Relaxed structures from a DFT study of a free-standing (001) film of 6 cation layers cut from polar orthorhombic (Pca21) HfO2; polar axis c, 1×2 cell, with 2 × (OH⁻ added on the positive face and H⁺ added on the negative face), doped with 1 Ta for Hf and 1 N for O per 52 Å² cell

They can include metastable forms, forms that only their symmetry keeps from distorting, and reference structures, such as a clean host or a free molecule. Many lattices were held, and may come from another functional. Learned potentials proposed many of the starting structures, and made any amorphous part.

A film (4 H, 23 Hf, 1 N, 49 O and 1 Ta atoms), relaxed in r2SCAN+rVV10:
78
Lattice="5.0147 0 0 0 10.4495 0 0 0 30.5" pbc="T T F"
H 1.521 1.94 7.022
O 2.148 1.303 7.4
H 3.466 4.773 7.405
O 2.705 4.154 7.453
O 4.663 5.989 8.072
O 0.616 8.602 8.163
O 0.294 3.22 8.282
O 4.374 0.606 8.671
Hf 3.531 2.455 8.693
Hf 1.193 4.907 8.743
Hf 1.187 10.416 8.783
Hf 4.052 7.693 8.89
O 2.375 6.508 9.73
O 2.785 9.16 9.769
O 2.182 1.342 10
O 2.69 3.87 9.987
O 0.417 4.632 10.664
O 4.712 7.201 10.67
O 0.483 9.81 10.721
O 4.518 2.109 10.79
Hf 3.712 0.265 11.113
Hf 1.515 8.06 11.143
Hf 3.628 5.363 11.198
Hf 1.322 2.8 11.291
O 2.352 6.605 12.376
O 2.844 9.203 12.392
O 2.318 1.353 12.47
O 2.733 4.004 12.489
O 4.669 0.651 13.079
O 4.653 5.874 13.061
O 0.515 8.467 13.051
O 0.439 3.287 13.177
Hf 3.701 2.417 13.711
Hf 3.779 7.669 13.652
Hf 1.379 10.261 13.679
Hf 1.362 5.07 13.757
O 2.423 6.483 14.91
O 2.358 1.203 14.966
O 2.765 3.847 14.984
O 2.78 9 15.02
O 4.687 1.937 15.545
O 4.858 7.139 15.486
O 0.457 9.768 15.527
O 0.453 4.591 15.644
Hf 3.746 0.17 16.209
Hf 1.387 2.784 16.219
Ta 1.432 7.961 16.221
Hf 3.686 5.431 16.258
N 2.315 6.696 17.437
O 2.371 1.408 17.464
O 2.783 3.991 17.478
O 2.742 9.274 17.574
O 0.334 8.495 17.786
O 4.732 0.762 17.966
O 0.412 3.312 18.097
O 4.62 5.953 18.159
Hf 1.371 5.132 18.645
Hf 3.717 2.43 18.717
Hf 1.335 10.276 18.692
Hf 3.688 7.702 18.844
O 2.647 3.832 19.931
O 2.321 1.225 19.961
O 2.202 6.405 20.018
O 4.933 9.44 19.96
O 2.439 9.086 20.299
O 4.732 1.715 20.671
O 4.535 6.999 20.716
O 0.173 4.362 20.799
Hf 3.747 0.06 21.239
Hf 1.459 2.787 21.222
Hf 3.407 5.269 21.258
Hf 0.941 8.153 21.379
O 2.293 1.112 22.472
O 2.49 3.982 22.471
O 2.221 6.91 22.536
O 4.876 9.396 22.492
H 2.37 1.237 23.422
H 2.14 6.739 23.478

A film (4 H, 23 Hf, 1 N, 49 O and 1 Ta atoms), relaxed in r2SCAN+rVV10:
78
Lattice="5.0147 0 0 0 10.4495 0 0 0 30.4" pbc="T T F"
H 1.514 1.926 7
O 2.136 1.29 7.385
O 2.689 4.142 7.432
H 3.451 4.761 7.383
O 4.648 5.974 8.048
O 0.583 8.6 8.12
O 0.279 3.207 8.261
O 4.356 0.598 8.679
Hf 3.515 2.447 8.68
Hf 1.177 4.895 8.722
Hf 1.172 10.401 8.761
Hf 4.036 7.679 8.864
O 2.357 6.496 9.709
O 2.76 9.145 9.721
O 2.159 1.331 9.986
O 2.672 3.861 9.967
O 0.404 4.622 10.645
O 4.695 7.191 10.645
O 0.468 9.789 10.698
O 4.495 2.111 10.772
Hf 3.702 0.254 11.078
Hf 1.507 8.041 11.117
Hf 3.616 5.354 11.179
Hf 1.305 2.791 11.27
O 2.82 9.197 12.331
O 2.336 6.591 12.361
O 2.296 1.346 12.463
O 2.721 3.99 12.466
O 4.651 0.647 13.032
O 4.643 5.859 13.034
O 0.504 8.455 13.047
O 0.426 3.271 13.162
Hf 1.367 10.254 13.619
Hf 3.7 2.399 13.693
Hf 1.358 5.064 13.727
Hf 3.769 7.651 13.656
O 2.376 6.462 14.907
O 2.763 9.099 14.899
O 2.352 1.144 14.981
O 2.744 3.819 14.956
O 4.65 1.911 15.536
O 4.719 7.143 15.478
O 0.31 9.784 15.503
O 0.433 4.569 15.609
Ta 3.68 0.112 16.198
Hf 1.366 2.775 16.196
Hf 3.7 5.424 16.214
Hf 1.431 8.006 16.182
O 2.413 1.406 17.411
O 2.333 6.6 17.436
O 2.763 3.99 17.452
N 2.849 9.281 17.48
O 4.77 0.742 17.852
O 0.444 8.44 17.91
O 0.425 3.291 18.057
O 4.632 5.961 18.095
Hf 1.382 10.241 18.637
Hf 3.733 2.417 18.666
Hf 1.343 5.102 18.66
Hf 3.741 7.771 18.817
O 2.35 1.24 19.92
O 2.705 3.827 19.886
O 2.27 6.41 19.94
O 4.949 9.492 19.964
O 2.467 9.107 20.304
O 4.754 1.762 20.634
O 0.247 4.416 20.64
O 4.586 7.032 20.708
Hf 3.768 0.104 21.217
Hf 1.501 2.803 21.166
Hf 3.452 5.305 21.179
Hf 0.956 8.216 21.385
O 2.305 1.163 22.444
O 2.519 4.03 22.404
O 2.244 6.927 22.482
O 4.889 9.452 22.494
H 2.377 1.3 23.393
H 2.126 6.667 23.4

A film (4 H, 23 Hf, 1 N, 49 O and 1 Ta atoms), relaxed in r2SCAN+rVV10:
78
Lattice="5.0147 0 0 0 10.4495 0 0 0 31" pbc="T T F"
H 2.057 3.624 6.998
H 3.237 4.615 7.622
N 2.462 3.991 7.853
O 2.2 1.219 8.105
O 4.623 6.037 8.573
O 0.318 8.797 8.6
O 4.951 3.255 8.861
Ta 3.263 2.394 9.184
Hf 1.02 4.879 9.302
Hf 3.943 7.694 9.425
Hf 1.146 10.438 9.36
O 4.38 0.844 9.618
O 2.675 9.176 10.247
O 2.279 6.488 10.26
O 2.632 3.835 10.443
O 2.12 1.412 10.614
O 0.356 4.592 11.23
O 4.651 7.202 11.187
O 0.45 9.799 11.333
Hf 3.697 0.283 11.731
Hf 3.573 5.362 11.741
Hf 1.465 8.051 11.726
O 4.413 2.164 11.9
Hf 1.28 2.811 11.962
O 2.333 6.589 12.934
O 2.833 9.169 12.895
O 2.689 4.016 13.015
O 2.228 1.296 13.057
O 4.644 5.84 13.571
O 0.528 8.419 13.638
O 4.588 0.517 13.81
O 0.516 3.275 13.907
Hf 3.736 2.377 14.222
Hf 3.774 7.646 14.227
Hf 1.391 10.23 14.275
Hf 1.361 5.098 14.353
O 2.355 1.23 15.519
O 2.829 3.855 15.514
O 2.424 6.466 15.499
O 2.827 9.056 15.511
O 4.772 7.103 16.026
O 4.685 1.941 16.137
O 0.496 9.761 16.154
O 0.512 4.604 16.261
Hf 3.758 0.169 16.739
Hf 1.425 2.764 16.744
Hf 3.731 5.394 16.803
Hf 1.433 7.974 16.755
O 2.379 1.357 18.012
O 2.793 3.957 18.033
O 2.382 6.593 18.035
O 2.827 9.204 18.145
O 4.749 0.707 18.542
O 0.428 8.423 18.482
O 0.438 3.259 18.657
O 4.662 5.936 18.704
Hf 1.366 5.052 19.239
Hf 1.371 10.22 19.235
Hf 3.739 2.38 19.252
Hf 3.767 7.707 19.44
O 2.349 1.193 20.527
O 2.712 3.786 20.481
O 2.288 6.362 20.534
O 4.976 9.456 20.574
O 2.487 9.062 20.887
O 0.26 4.38 21.247
O 4.754 1.73 21.27
O 4.601 6.996 21.297
Hf 3.777 0.067 21.822
Hf 1.507 2.76 21.766
Hf 3.466 5.253 21.778
Hf 0.974 8.179 21.983
O 2.312 1.115 23.049
O 2.535 3.983 23.003
O 2.261 6.887 23.076
O 4.897 9.401 23.095
H 2.395 1.263 23.995
H 2.161 6.649 24.002

A film (4 H, 23 Hf, 1 N, 49 O and 1 Ta atoms), relaxed in r2SCAN+rVV10:
78
Lattice="5.0147 0 0 0 10.4495 0 0 0 30.4" pbc="T T F"
H 1.514 1.886 6.98
O 2.129 1.261 7.392
O 2.647 4.133 7.426
H 3.402 4.752 7.354
O 4.599 5.994 8.076
O 0.242 3.217 8.236
O 0.383 8.607 8.204
O 4.37 0.624 8.748
Hf 3.491 2.449 8.682
Hf 1.151 4.884 8.736
Hf 1.167 10.386 8.788
Ta 4.02 7.59 9.01
O 2.758 9.099 9.645
O 2.336 6.487 9.651
O 2.158 1.325 9.979
O 2.658 3.859 9.963
O 0.409 4.6 10.652
N 4.656 7.208 10.685
O 4.485 2.127 10.816
O 0.534 9.838 10.75
Hf 3.732 0.257 11.088
Hf 1.503 8.033 11.137
Hf 3.625 5.331 11.206
Hf 1.314 2.772 11.294
O 2.853 9.186 12.327
O 2.326 1.324 12.443
O 2.314 6.556 12.358
O 2.722 3.962 12.479
O 4.67 0.633 13.064
O 4.624 5.814 13.075
O 0.54 8.435 13.082
O 0.45 3.257 13.183
Hf 3.777 7.642 13.629
Hf 1.404 10.246 13.645
Hf 3.703 2.395 13.69
Hf 1.363 5.053 13.742
O 2.344 1.216 14.94
O 2.386 6.459 14.908
O 2.826 9.061 14.923
O 2.776 3.84 14.967
O 4.675 1.929 15.543
O 4.732 7.12 15.472
O 0.47 9.778 15.52
O 0.46 4.57 15.644
Hf 1.409 7.986 16.143
Hf 3.744 0.151 16.17
Hf 1.396 2.76 16.194
Hf 3.707 5.411 16.21
O 2.37 1.362 17.441
O 2.354 6.609 17.45
O 2.773 3.972 17.464
O 2.804 9.212 17.564
O 0.402 8.45 17.877
O 4.741 0.723 17.96
O 0.418 3.272 18.082
O 4.644 5.946 18.114
Hf 3.72 2.391 18.681
Hf 1.351 5.069 18.66
Hf 1.354 10.225 18.659
Hf 3.753 7.713 18.845
O 2.691 3.797 19.908
O 2.332 1.205 19.952
O 2.27 6.375 19.955
O 4.955 9.459 19.989
O 2.466 9.072 20.305
O 4.737 1.735 20.69
O 0.239 4.387 20.676
O 4.585 7.002 20.706
Hf 3.759 0.072 21.242
Hf 1.488 2.771 21.192
Hf 3.447 5.263 21.201
Hf 0.957 8.182 21.398
O 2.517 3.993 22.429
O 2.296 1.12 22.472
O 2.247 6.895 22.496
O 4.88 9.405 22.512
H 2.372 1.258 23.42
H 2.142 6.654 23.42

A film (4 H, 23 Hf, 1 N, 49 O and 1 Ta atoms), relaxed in r2SCAN+rVV10:
78
Lattice="5.0147 0 0 0 10.4495 0 0 0 30.4" pbc="T T F"
H 1.506 1.99 7.017
O 2.152 1.349 7.353
H 3.46 4.862 7.444
O 2.679 4.265 7.482
O 4.834 5.958 8.035
O 0.525 8.625 8.05
O 0.32 3.284 8.269
O 4.397 0.638 8.587
Hf 3.555 2.447 8.66
Hf 1.188 10.385 8.692
Ta 1.238 4.956 8.78
Hf 4.009 7.656 8.864
N 2.348 6.44 9.597
O 2.79 9.16 9.669
O 2.185 1.31 9.939
O 2.66 3.817 9.955
O 0.405 4.621 10.577
O 4.682 7.199 10.646
O 0.476 9.782 10.629
O 4.505 2.099 10.717
Hf 3.711 0.236 11.046
Hf 3.593 5.361 11.137
Hf 1.518 8.022 11.051
Hf 1.314 2.753 11.238
O 2.321 6.578 12.328
O 2.828 9.18 12.29
O 2.315 1.328 12.405
O 2.71 3.979 12.428
O 4.665 0.642 13.005
O 4.634 5.847 13.003
O 0.506 8.447 13.017
O 0.424 3.268 13.111
Hf 3.689 2.402 13.646
Hf 3.765 7.648 13.603
Hf 1.384 10.236 13.603
Hf 1.349 5.057 13.687
O 2.329 1.213 14.9
O 2.759 3.837 14.923
O 2.368 6.452 14.875
O 2.804 9.06 14.89
O 4.716 7.116 15.439
O 4.663 1.925 15.494
O 0.446 9.77 15.475
O 0.436 4.563 15.586
Hf 3.725 0.151 16.129
Hf 1.38 2.759 16.149
Hf 1.394 7.982 16.108
Hf 3.69 5.405 16.171
O 2.353 1.361 17.401
O 2.754 3.969 17.424
O 2.339 6.606 17.415
O 2.788 9.211 17.526
O 0.386 8.448 17.84
O 4.726 0.721 17.918
O 0.398 3.272 18.037
O 4.629 5.942 18.075
Hf 3.704 2.388 18.641
Hf 1.335 5.066 18.624
Hf 1.338 10.223 18.62
Hf 3.736 7.709 18.806
O 2.318 1.202 19.913
O 2.676 3.793 19.869
O 2.255 6.371 19.919
O 4.942 9.457 19.951
O 2.452 9.069 20.267
O 0.225 4.383 20.635
O 4.722 1.732 20.651
O 4.571 6.999 20.667
Hf 3.745 0.068 21.204
Hf 1.474 2.766 21.154
Hf 3.432 5.26 21.163
Hf 0.943 8.178 21.359
O 2.28 1.116 22.433
O 2.502 3.989 22.39
O 2.233 6.892 22.458
O 4.866 9.4 22.474
H 2.355 1.253 23.381
H 2.129 6.654 23.383

A film (4 H, 23 Hf, 1 N, 49 O and 1 Ta atoms), relaxed in r2SCAN+rVV10:
78
Lattice="5.0147 0 0 0 10.4495 0 0 0 30.2" pbc="T T F"
H 3.352 4.697 7.014
H 0.576 2.659 7.122
O 2.551 4.143 7.097
O 2.072 0.962 7.311
O 4.626 6.057 7.78
N 0.139 3.178 7.887
O 0.448 8.78 7.885
Hf 3.248 2.416 8.287
Hf 1.089 4.884 8.453
Hf 3.961 7.688 8.645
Ta 1.131 10.416 8.603
O 4.436 0.745 8.747
O 2.682 9.199 9.442
O 2.332 6.528 9.468
O 2.665 3.853 9.661
O 2.117 1.343 9.79
O 0.369 4.597 10.36
O 4.673 7.212 10.397
O 0.478 9.799 10.543
Hf 3.704 0.284 10.916
Hf 3.597 5.342 10.922
Hf 1.493 8.035 10.934
O 4.442 2.146 11.003
Hf 1.304 2.812 11.095
O 2.353 6.576 12.128
O 2.854 9.165 12.088
O 2.254 1.306 12.235
O 2.711 4.003 12.205
O 4.669 5.834 12.759
O 0.548 8.415 12.835
O 4.609 0.527 12.98
O 0.515 3.275 13.04
Hf 3.747 2.38 13.403
Hf 3.794 7.634 13.417
Hf 1.381 5.079 13.531
Hf 1.407 10.234 13.456
O 2.37 1.224 14.704
O 2.837 3.843 14.703
O 2.438 6.455 14.686
O 2.846 9.052 14.695
O 4.786 7.097 15.219
O 4.704 1.936 15.312
O 0.512 9.758 15.333
O 0.52 4.587 15.434
Hf 3.776 0.163 15.921
Hf 1.44 2.755 15.935
Hf 1.451 7.969 15.935
Hf 3.747 5.387 15.987
O 2.399 1.351 17.199
O 2.809 3.952 17.221
O 2.398 6.589 17.222
O 2.846 9.199 17.327
O 4.77 0.703 17.723
O 0.446 8.419 17.664
O 0.455 3.255 17.843
O 4.68 5.928 17.886
Hf 3.758 2.374 18.439
Hf 1.384 5.047 18.426
Hf 1.39 10.213 18.418
Hf 3.785 7.701 18.62
O 2.369 1.187 19.712
O 2.731 3.78 19.668
O 2.306 6.357 19.721
O 4.997 9.45 19.757
O 2.507 9.055 20.069
O 0.279 4.373 20.433
O 4.773 1.723 20.454
O 4.62 6.989 20.477
Hf 3.797 0.059 21.006
Hf 1.526 2.754 20.952
Hf 3.485 5.247 20.963
Hf 0.995 8.17 21.164
O 2.332 1.106 22.233
O 2.555 3.976 22.189
O 2.282 6.88 22.26
O 4.917 9.391 22.278
H 2.407 1.245 23.181
H 2.179 6.642 23.186
